Relaxed surfaces of Nd2Re3B6 (C2/c)

Miller indices refer to the conventional cell with roughly a = 6.8 Å, b = 10.6 Å, c = 7.6 Å, beta = 90.8°. A slab's termination, or an adsorbate's site, needn't be the most stable one. Unless it was free, the lattice is the bulk crystal's, which may come from another functional.

A (11-1) slab (24 B, 8 Nd and 12 Re atoms), relaxed in RPBE:
44
Lattice="6.3487 0 0 -2.7337 9.5058 0 0 0 24.6109" pbc="T T F"
B 2.699 9.184 8.012
Nd 3.801 1.842 8.114
Re 0.586 1.152 8.628
B -0.066 3.266 8.645
Nd -1.94 7.152 8.726
Re 1.319 7.969 9.139
B 1.518 3.152 9.333
B 4.979 4.295 9.29
Re 0.629 5.231 9.536
B -0.387 9.344 9.452
B 5.48 0.021 9.727
Re 3.072 4.28 10.36
B 2.257 6.38 10.388
B 3.878 0.22 10.494
B -1.943 9.486 10.471
B -1.188 5.224 10.814
Re 2.279 1.582 10.992
Nd 5.605 2.453 11.118
B 3.718 6.166 11.428
Re 2.889 8.236 11.564
Nd -0.316 7.743 11.831
B 0.72 0.363 12.261
B 2.97 3.062 12.35
Nd 1.273 5.188 12.78
Re 4.417 4.695 13.047
B 3.587 6.765 13.182
Nd 4.434 0.972 13.493
Re 1.412 1.844 13.619
B 2.145 7.707 13.797
B -0.188 3.205 14.117
B 2.9 3.445 14.14
B -1.3 6.551 14.222
Re -2.115 8.651 14.251
B 4.56 3.404 14.884
Re 0.327 7.7 15.075
B 1.343 3.587 15.159
B 2.172 0.273 15.278
B 2.327 8.636 15.32
Re -0.363 4.962 15.472
Nd 2.896 5.779 15.884
B 3.757 0.16 15.965
Re 3.104 2.274 15.983
Nd -0.11 1.583 16.497
B 4.606 3.748 16.599

A (11-1) slab with C added as an adsorbate (24 B, 1 C, 8 Nd and 12 Re atoms), relaxed in RPBE with the first 26 atoms held:
45
Lattice="6.3487 0 0 -2.7337 9.5058 0 0 0 24.6109" pbc="T T F"
B 2.699 9.184 6.762
Nd 3.801 1.842 6.864
Re 0.586 1.152 7.378
B -0.066 3.266 7.395
Nd -1.94 7.152 7.476
Re 1.319 7.969 7.889
B 4.979 4.295 8.04
B 1.518 3.152 8.083
B -0.387 9.344 8.202
Re 0.629 5.231 8.286
B 5.48 0.021 8.477
Re 3.072 4.28 9.11
B 2.257 6.38 9.138
B 3.878 0.22 9.244
B -1.943 9.486 9.221
B -1.188 5.224 9.564
Re 2.279 1.582 9.742
Nd 5.605 2.453 9.868
B 3.718 6.166 10.178
Re 2.889 8.236 10.314
Nd -0.316 7.743 10.581
B 0.72 0.363 11.011
B 2.97 3.062 11.1
Nd 1.273 5.188 11.53
Re 4.417 4.695 11.797
B 3.587 6.765 11.932
Nd 4.422 0.985 12.221
Re 1.397 1.849 12.353
B 2.152 7.72 12.56
B -0.226 3.186 12.826
B 2.881 3.457 12.873
B -1.254 6.573 12.949
Re -2.132 8.647 12.998
B 4.533 3.401 13.628
B 1.291 3.547 13.86
Re 0.346 7.716 13.949
B 2.147 0.309 14.013
B 2.336 8.714 14.057
Re -0.347 4.951 14.341
B 3.755 0.246 14.682
Re 3.057 2.291 14.719
Nd 2.9 5.797 14.651
Nd -0.13 1.594 15.236
C 0.533 6.376 15.315
B 4.564 3.703 15.351

A (11-1) slab with C added as an adsorbate (24 B, 1 C, 8 Nd and 12 Re atoms), relaxed in RPBE with the first 26 atoms held:
45
Lattice="6.3487 0 0 -2.7337 9.5058 0 0 0 24.6109" pbc="T T F"
B 2.699 9.184 6.762
Nd 3.801 1.842 6.864
Re 0.586 1.152 7.378
B -0.066 3.266 7.395
Nd -1.94 7.152 7.476
Re 1.319 7.969 7.889
B 4.979 4.295 8.04
B 1.518 3.152 8.083
B -0.387 9.344 8.202
Re 0.629 5.231 8.286
B 5.48 0.021 8.477
Re 3.072 4.28 9.11
B 2.257 6.38 9.138
B 3.878 0.22 9.244
B -1.943 9.486 9.221
B -1.188 5.224 9.564
Re 2.279 1.582 9.742
Nd 5.605 2.453 9.868
B 3.718 6.166 10.178
Re 2.889 8.236 10.314
Nd -0.316 7.743 10.581
B 0.72 0.363 11.011
B 2.97 3.062 11.1
Nd 1.273 5.188 11.53
Re 4.417 4.695 11.797
B 3.587 6.765 11.932
Nd 4.396 0.991 12.267
Re 1.394 1.811 12.348
B 2.136 7.728 12.552
B -0.257 3.207 12.8
B 2.921 3.459 12.848
B -1.272 6.537 13.007
Re -2.122 8.661 13.003
B 4.568 3.368 13.647
B 1.346 3.582 13.652
Re 0.322 7.718 13.851
B 2.132 0.31 14.054
B 2.292 8.677 14.085
Re -0.268 4.819 14.404
B 3.703 0.198 14.714
Nd 2.884 5.81 14.675
Re 2.904 2.464 14.82
Nd -0.239 1.584 15.268
C 1.301 3.725 15.284
B 4.501 3.769 15.363

A (11-1) slab with O added as an adsorbate (24 B, 8 Nd, 1 O and 12 Re atoms), relaxed in RPBE with the first 26 atoms held:
45
Lattice="6.3487 0 0 -2.7337 9.5058 0 0 0 24.6109" pbc="T T F"
B 2.699 9.184 6.762
Nd 3.801 1.842 6.864
Re 0.586 1.152 7.378
B -0.066 3.266 7.395
Nd -1.94 7.152 7.476
Re 1.319 7.969 7.889
B 4.979 4.295 8.04
B 1.518 3.152 8.083
B -0.387 9.344 8.202
Re 0.629 5.231 8.286
B 5.48 0.021 8.477
Re 3.072 4.28 9.11
B 2.257 6.38 9.138
B 3.878 0.22 9.244
B -1.943 9.486 9.221
B -1.188 5.224 9.564
Re 2.279 1.582 9.742
Nd 5.605 2.453 9.868
B 3.718 6.166 10.178
Re 2.889 8.236 10.314
Nd -0.316 7.743 10.581
B 0.72 0.363 11.011
B 2.97 3.062 11.1
Nd 1.273 5.188 11.53
Re 4.417 4.695 11.797
B 3.587 6.765 11.932
Nd 4.437 0.983 12.257
Re 1.425 1.843 12.372
B 2.139 7.719 12.524
B -0.211 3.199 12.884
B 2.914 3.455 12.909
B -1.311 6.566 12.958
Re -2.12 8.654 12.996
B 4.575 3.387 13.691
Re 0.337 7.679 13.827
B 1.326 3.58 13.852
B 2.17 0.282 14.021
B 2.33 8.618 14.065
Re -0.335 5.023 14.201
B 3.757 0.152 14.703
Re 3.044 2.212 14.738
Nd 2.89 5.758 14.67
Nd -0.113 1.57 15.235
B 4.704 3.924 15.45
O 3.594 3.814 16.239

A (11-1) slab with O added as an adsorbate (24 B, 8 Nd, 1 O and 12 Re atoms), relaxed in RPBE with the first 26 atoms held:
45
Lattice="6.3487 0 0 -2.7337 9.5058 0 0 0 24.6109" pbc="T T F"
B 2.699 9.184 6.762
Nd 3.801 1.842 6.864
Re 0.586 1.152 7.378
B -0.066 3.266 7.395
Nd -1.94 7.152 7.476
Re 1.319 7.969 7.889
B 4.979 4.295 8.04
B 1.518 3.152 8.083
B -0.387 9.344 8.202
Re 0.629 5.231 8.286
B 5.48 0.021 8.477
Re 3.072 4.28 9.11
B 2.257 6.38 9.138
B 3.878 0.22 9.244
B -1.943 9.486 9.221
B -1.188 5.224 9.564
Re 2.279 1.582 9.742
Nd 5.605 2.453 9.868
B 3.718 6.166 10.178
Re 2.889 8.236 10.314
Nd -0.316 7.743 10.581
B 0.72 0.363 11.011
B 2.97 3.062 11.1
Nd 1.273 5.188 11.53
Re 4.417 4.695 11.797
B 3.587 6.765 11.932
Nd 4.423 0.999 12.27
Re 1.399 1.856 12.37
B 2.139 7.725 12.507
B -0.218 3.229 12.878
B 2.911 3.447 12.926
B -1.308 6.58 12.949
Re -2.121 8.662 12.994
B 4.553 3.435 13.699
Re 0.346 7.679 13.813
B 1.345 3.589 13.865
B 2.162 0.278 14.022
B 2.336 8.616 14.06
Re -0.33 5.045 14.219
Nd 2.898 5.809 14.597
B 3.756 0.125 14.697
Re 3.069 2.169 14.753
Nd -0.104 1.622 15.241
B 4.864 3.965 15.541
O 4.153 3.208 16.398

A (11-1) slab with O added as an adsorbate (24 B, 8 Nd, 1 O and 12 Re atoms), relaxed in RPBE with the first 26 atoms held:
45
Lattice="6.3487 0 0 -2.7337 9.5058 0 0 0 24.6109" pbc="T T F"
B 2.699 9.184 6.762
Nd 3.801 1.842 6.864
Re 0.586 1.152 7.378
B -0.066 3.266 7.395
Nd -1.94 7.152 7.476
Re 1.319 7.969 7.889
B 4.979 4.295 8.04
B 1.518 3.152 8.083
B -0.387 9.344 8.202
Re 0.629 5.231 8.286
B 5.48 0.021 8.477
Re 3.072 4.28 9.11
B 2.257 6.38 9.138
B 3.878 0.22 9.244
B -1.943 9.486 9.221
B -1.188 5.224 9.564
Re 2.279 1.582 9.742
Nd 5.605 2.453 9.868
B 3.718 6.166 10.178
Re 2.889 8.236 10.314
Nd -0.316 7.743 10.581
B 0.72 0.363 11.011
B 2.97 3.062 11.1
Nd 1.273 5.188 11.53
Re 4.417 4.695 11.797
B 3.587 6.765 11.932
Nd 4.422 0.976 12.232
Re 1.394 1.849 12.352
B 2.123 7.717 12.563
B -0.221 3.211 12.842
B 2.887 3.451 12.868
B -1.276 6.567 12.966
Re -2.137 8.635 13.011
B 4.536 3.398 13.631
B 1.303 3.548 13.838
Re 0.35 7.707 13.928
B 2.172 0.27 13.987
B 2.345 8.692 14.076
Re -0.357 4.952 14.294
Nd 2.84 5.765 14.627
B 3.761 0.216 14.708
Re 3.07 2.27 14.718
Nd -0.11 1.584 15.232
B 4.595 3.745 15.336
O 0.652 6.314 15.376

A (11-1) slab (36 B, 12 Nd and 18 Re atoms), relaxed in r2SCAN:
66
Lattice="6.3013 0 0 -2.7047 9.4403 0 0 0 29.1539" pbc="T T F"
B 2.675 9.138 8.007
Nd 3.763 1.849 8.109
Re 0.573 1.145 8.63
B -0.066 3.24 8.653
Nd -1.935 7.1 8.702
Re 1.313 7.915 9.123
B 4.944 4.258 9.293
B 1.501 3.129 9.351
B -0.378 9.296 9.428
Re 0.63 5.2 9.519
B 5.435 0.016 9.709
Re 3.049 4.257 10.352
B 2.233 6.343 10.388
B -1.927 9.425 10.446
B 3.844 0.226 10.471
B -1.184 5.182 10.787
Re 2.258 1.58 10.977
Nd 5.547 2.422 11.127
B 3.692 6.114 11.4
Re 2.868 8.185 11.539
Nd -0.294 7.673 11.741
B 0.733 0.376 12.211
B 2.964 3.023 12.348
Nd 1.237 5.16 12.758
Re 4.392 4.634 13.04
B 3.616 6.725 13.113
Nd 4.384 0.97 13.536
Re 1.398 1.839 13.585
B 2.187 7.704 13.749
B -0.255 3.232 14.1
B 2.872 3.402 14.148
B -1.134 6.504 14.063
Re -2.041 8.616 14.129
B 4.466 3.405 15.006
Re 0.374 7.631 15.025
B 2.171 0.303 15.091
B 1.293 3.575 15.054
B 2.447 8.543 15.405
Re -0.361 4.968 15.569
Nd 2.954 5.837 15.617
B 3.722 0.081 16.041
Re 2.947 2.173 16.114
Nd -0.2 1.647 16.396
B 4.375 3.784 16.806
B 0.304 6.431 16.943
Nd -1.374 8.574 17.412
Re 1.765 8.062 17.615
B 3.646 0.693 17.754
Nd 1.792 4.384 18.027
Re -1.221 5.227 18.177
B 2.221 1.625 18.367
B 3.495 6.58 18.682
B 0.259 6.822 18.708
B 5.106 0.464 18.766
Re 4.29 2.55 18.802
B 1.903 6.791 19.445
Re 0.407 1.606 19.635
B -1.29 6.951 19.726
B -0.464 3.678 19.803
B 2.395 2.549 19.861
Re 3.321 8.332 20.031
B 1.103 3.566 20.501
Re 0.464 5.662 20.524
Nd 0.267 9.147 20.452
Nd 3.575 4.957 21.045
B 1.958 7.109 21.147

A (010) slab (24 B, 8 Nd and 12 Re atoms), relaxed in r2SCAN:
44
Lattice="6.8001 0 0 -0.1347 7.5912 0 0 0 25.3546" pbc="T T F"
B 0.893 0.235 7.969
B 5.84 3.561 7.969
Nd 1.423 4.968 8.119
Nd 5.175 6.419 8.119
Re 2.585 0.713 9.137
Re -0.034 1.898 9.073
Re 4.147 3.082 9.137
B 4.713 1.038 9.577
B 2.02 2.758 9.577
B 6.028 4.116 9.599
B 0.57 7.271 9.599
B 6.066 0.277 10.521
B 0.667 3.519 10.521
B 4.645 4.826 10.484
B 1.953 6.561 10.484
Re -0.101 5.693 10.901
Re 2.625 4.445 10.967
Re 3.973 6.941 10.967
Nd 1.544 1.321 11.89
Nd 5.189 2.474 11.89
B 0.81 3.933 12.288
B 5.788 7.453 12.288
B 4.277 0.138 13.067
B 2.456 3.658 13.067
Nd 4.877 5.117 13.464
Nd 1.721 6.27 13.464
Re 6.092 0.65 14.388
Re 0.641 3.146 14.388
Re 3.366 1.898 14.454
B 2.598 4.073 14.834
B 4 7.314 14.834
B 1.313 1.031 14.871
B 5.42 2.765 14.871
B 2.695 0.32 15.755
B 4.037 3.475 15.755
B 1.245 4.833 15.778
B 5.353 6.554 15.778
Re 5.918 4.509 16.218
Re 0.68 6.878 16.218
Re 3.299 5.693 16.282
Nd 4.891 1.172 17.236
Nd 1.842 2.623 17.236
B 4.226 4.03 17.386
B 2.373 7.356 17.386

A (11-3) slab (60 B, 20 Nd and 30 Re atoms), relaxed in r2SCAN:
110
Lattice="6.3013 0 0 -1.6676 18.6748 0 0 0 26.1031" pbc="T T F"
B 0.375 1.466 7.943
Nd 2.834 7.743 7.869
B 1.034 12.605 8.039
Re 1.718 14.658 7.959
B 3.264 16.174 8.05
B -0.276 13.778 8.129
B -0.293 4.922 8.202
B 2.776 4.931 8.177
Nd 4.92 11.157 8.18
Nd 0.667 17.958 8.189
Re 3.847 18.331 8.285
Nd 4.305 2.646 8.418
Re 1.239 3.403 8.423
B 1.215 5.646 8.457
B 4.357 5.478 8.571
Re -0.397 7.083 8.662
B 2.617 12.816 8.68
B -0.13 15.348 8.846
B 0.402 9.059 8.916
Re 1.766 10.76 8.982
Re 4.127 14.328 9.025
B 4.724 16.441 8.951
Re 0.645 1.316 10.091
B 4.246 6.639 10.052
B 4.837 0.387 10.176
B 4.672 17.822 10.172
B 2.165 2.8 10.349
Re 2.908 4.93 10.419
B 3.438 10.085 10.353
B 0.222 10.213 10.377
Re 5.028 8.585 10.601
Nd 0.334 13.09 10.585
Nd 2.24 16.306 10.607
Nd -0.262 4.566 10.816
Re 3.349 12.314 10.844
Nd 1.739 7.809 10.974
B 4.96 10.843 11.013
B -0.076 18.1 11.015
Re -0.863 15.993 11.148
B 5.113 1.919 11.172
B 1.828 10.673 11.153
Re 3.05 0.927 11.307
B 3.716 3.065 11.271
B 4.035 14.261 11.318
Re 4.338 6.569 12.422
B 3.673 4.426 12.477
B 2.253 5.588 12.544
B 1.791 11.867 12.513
B -0.458 8.032 12.687
Re 0.315 10.145 12.701
B 0.784 15.297 12.72
B 3.907 15.481 12.682
Nd 3.981 18.338 12.736
Nd 1.288 2.936 12.97
Re 2.455 13.818 12.973
Nd 3.491 9.775 13.133
Re 0.657 17.567 13.13
Re 4.464 2.566 13.402
B 5.237 4.678 13.416
Nd -0.869 13.047 13.367
B -0.796 15.904 13.421
B 2.327 16.088 13.383
B 2.988 0.844 13.59
B 2.526 7.123 13.56
B 1.106 8.285 13.626
Re 0.442 6.141 13.681
B 1.063 9.646 14.832
Re 1.729 11.783 14.796
B -0.924 17.125 14.786
B 2.951 2.037 14.95
B -0.334 10.792 14.931
Re 3.974 15.392 14.955
B 6.121 1.867 15.09
Nd 3.04 4.901 15.129
B 3.187 13.285 15.088
Re 1.43 0.396 15.259
Nd 5.041 8.144 15.287
Re -0.249 4.125 15.502
Nd 0.871 15.079 15.496
Nd 2.777 18.295 15.518
B 4.557 2.497 15.726
Re 1.871 7.78 15.684
B 1.341 2.626 15.751
B 2.614 9.91 15.754
B -0.058 12.323 15.927
B 4.741 13.563 15.931
Re 4.134 11.394 16.012
B 0.533 6.072 16.051
Re 3.013 1.95 17.121
Re -1.016 17.057 17.078
B 4.377 3.652 17.187
B 4.689 14.944 17.152
B 3.242 16.037 17.257
Re 5.176 5.627 17.441
B 0.494 18.569 17.423
B 0.422 7.233 17.532
B 3.565 7.064 17.646
Re 3.54 9.308 17.68
Nd 0.474 10.065 17.685
Re -0.736 13.054 17.818
Nd 6.16 1.553 17.923
B 2.003 7.779 17.926
B 5.072 7.789 17.901
Nd 2.444 13.427 17.914
B 3.388 17.607 17.974
B 3.746 0.106 18.065
B -0.153 15.211 18.053
Re 1.394 16.727 18.144
Nd 1.945 4.968 18.234
B 4.404 11.245 18.16

A (11-2) slab (48 B, 16 Nd and 24 Re atoms), relaxed in r2SCAN with the first 33 atoms held:
88
Lattice="6.3013 0 0 0.9645 13.6439 0 0 0 27.9854" pbc="T T F"
B 5.773 10.902 11.779
B 5.162 7.5 11.916
Re 6.534 13.011 12.115
B 0.713 1.112 12.207
Re 6.672 8.89 12.44
B 2.439 9.869 12.483
Nd 3.397 12.575 12.517
B 1.017 11 12.75
Re 1.396 2.942 13.026
B 6.045 4.436 13.038
B 2.876 4.609 13.038
Nd 4.385 2.104 13.254
Nd 2.953 7.41 13.626
B 4.462 4.905 13.842
B 1.294 5.078 13.842
Re 5.942 6.572 13.855
B 0.984 12.158 14.131
Re 0.666 0.625 14.44
Nd 4.906 10.583 14.364
B 5.864 13.289 14.398
B 6.626 8.402 14.673
Re 1.769 10.148 14.766
B 2.177 2.015 14.964
B 2.53 12.257 15.102
Re 2.938 4.124 15.3
B 4.382 5.869 15.393
Re 3.075 0.003 15.626
B 5.143 0.983 15.668
Nd 6.102 3.688 15.702
B 3.722 2.114 15.935
Re 5.065 7.7 16.211
B 3.413 9.194 16.224
B 6.545 9.367 16.224
Nd 3.745 1.153 7.862
B 6.212 2.59 7.957
B 4.928 3.754 8.243
Re 0.627 4.639 8.242
B 6.326 12.735 8.438
Re 0.569 0.623 8.599
B 2.174 6.117 8.608
B 1.491 2.714 8.659
Nd 5.935 7.822 9.053
Re 3.047 4.127 9.227
B 5.094 5.157 9.248
Re 2.832 8.189 9.225
B 4.024 10.003 9.189
B 3.655 6.215 9.539
Re 4.932 11.858 9.798
B 3.322 13.357 9.79
Nd 1.661 11.077 9.862
B 6.402 13.551 9.973
Nd 5.556 2.663 10.549
B 3.857 0.368 10.65
B 0.78 0.158 10.69
Re 2.277 1.83 10.671
B 3.625 7.355 11.005
Nd 1.196 5.799 11.153
B 2.154 8.548 11.222
Re 4.267 9.509 11.283
B 2.978 3.662 11.474
Re 4.388 5.391 11.623
Nd 1.765 6.884 16.383
Nd 6.626 12.15 16.835
B 1.861 9.692 17.037
B 4.942 9.808 17.06
Re 3.346 11.344 17.08
B 3.616 3.276 17.322
Nd 1.349 1.635 17.54
B 2.205 4.363 17.57
Re 4.269 5.391 17.673
Re 4.466 1.299 17.858
B 4.141 13.166 17.954
B 5.074 3.438 18.303
B 5.771 6.798 18.305
Re 6.629 8.887 18.339
B 2.367 5.723 18.706
B 1.687 10.599 18.653
Re 0.39 4.788 18.757
B 1.047 6.903 18.978
Nd 3.478 8.416 19.014
Re 2.488 12.499 19.266
B 3.056 0.451 19.569
B 6.226 0.221 19.805
Re 6.144 2.417 19.898
Nd 5.556 11.724 19.915
B 1.427 0.937 20.1
B 4.652 0.895 20.061
Nd 3.077 3.244 20.18
